Relaxed point defects in Mo4N3 (Imm2)

Each is one defect in a periodic cell, named by the atoms that it adds and removes. Nearby atoms may have rearranged, and its site needn't be the most stable one. Unless it was free, the lattice is the bulk crystal's, which may come from another functional.

One interstitial Ne atom (Mo12N9Ne), relaxed in r2SCAN with the lattice free:
22
Lattice="0.0005 7.3725 -7.7137 -0.0005 -14.745 7.7137 -4.2728 11.0587 -11.5702" pbc="T T T"
N -4.194 13.152 -16.373
Mo -3.012 14.745 -15.612
Mo -4.255 9.565 -14.092
Mo -4.255 12.553 -14.092
N -2.864 9.466 -12.514
Mo -4.049 11.059 -11.754
N -4.056 7.372 -11.117
Mo -2.803 5.878 -10.236
Mo -2.803 8.867 -10.236
Mo -4.15 3.686 -8.88
N -4.195 1.593 -8.66
N -1.393 5.911 -8.528
N -3.003 3.686 -7.26
Mo -1.393 1.58 -6.359
Mo -1.393 5.793 -6.359
Ne -1.395 3.686 -5.726
Mo -2.91 0 -5.023
N -2.864 -2.094 -4.8
Mo -1.395 -3.686 -3.397
N -1.393 0 -3.337
Mo -1.393 -3.686 -0.944
N -1.394 -5.911 -0.815
